Relaxed structures from a DFT study of one Mo atom on free-standing monolayer 1H-WS2 with two S vacancies, one in each face and as close as they can be

They can include metastable forms and reference structures, such as a clean host or a free molecule. Learned potentials proposed many of the starting structures, and made any amorphous part.

A slab (MoS52W27), relaxed in r2SCAN+rVV10:
80
Lattice="14.2655 8.2362 0 -14.2655 8.2362 0 0 0 17" pbc="T T F"
S -1.542 2.694 6.741
S 1.54 2.694 6.741
S -11.162 8.224 6.74
S 11.16 8.224 6.74
S -1.565 13.79 6.74
S 1.562 13.79 6.74
S -4.743 2.738 6.755
S 4.741 2.738 6.755
S -9.517 5.494 6.755
S -6.338 5.49 6.761
S -3.163 5.472 6.76
S -0.001 5.484 6.756
S 3.16 5.472 6.76
S 6.336 5.49 6.761
S 9.514 5.494 6.754
S -7.946 8.238 6.759
S -4.756 8.236 6.764
S -1.587 8.239 6.761
S 1.584 8.239 6.761
S 4.753 8.236 6.764
S 7.944 8.238 6.759
S -6.344 10.979 6.761
S -3.159 10.998 6.759
S -0.001 10.996 6.755
S 3.157 10.998 6.759
S 6.341 10.979 6.761
W 1.479 0.853 8.298
W -3.151 3.63 8.315
W -0.001 3.636 8.311
W 3.149 3.63 8.315
W -6.334 3.656 8.321
W 6.332 3.656 8.321
W -11.117 6.418 8.309
W -7.933 6.407 8.319
W -4.749 6.398 8.323
W -1.584 6.399 8.32
W 1.581 6.399 8.32
W 4.746 6.398 8.323
W 7.931 6.407 8.319
W 11.114 6.418 8.309
W -9.547 9.149 8.314
W -6.351 9.148 8.323
W 6.349 9.148 8.323
W 9.544 9.149 8.314
W 12.784 9.089 8.297
W -3.168 9.161 8.323
W -0.001 9.16 8.321
W 3.166 9.162 8.323
W -4.752 11.902 8.319
W -1.571 11.929 8.314
W 1.568 11.929 8.315
W 4.749 11.902 8.319
W -0.002 14.764 8.295
S -4.74 2.735 9.877
S -1.536 2.655 9.879
S 1.534 2.655 9.879
S 4.738 2.736 9.877
S -9.523 5.498 9.876
S -6.341 5.489 9.882
S -3.16 5.466 9.881
S -0.001 5.476 9.877
S 3.157 5.467 9.881
S 6.338 5.489 9.882
S 9.521 5.498 9.876
S -11.198 8.237 9.878
S -7.953 8.238 9.88
S -4.756 8.236 9.881
S -1.585 8.238 9.882
S 1.583 8.237 9.882
S 4.754 8.236 9.881
S 7.95 8.238 9.88
S 11.196 8.237 9.878
S -6.343 10.982 9.882
S -3.157 11.004 9.88
S -0.001 11.001 9.877
S 3.154 11.004 9.88
S 6.341 10.982 9.882
S -1.534 13.816 9.878
S 1.532 13.817 9.878
Mo -0.001 16.468 10.26
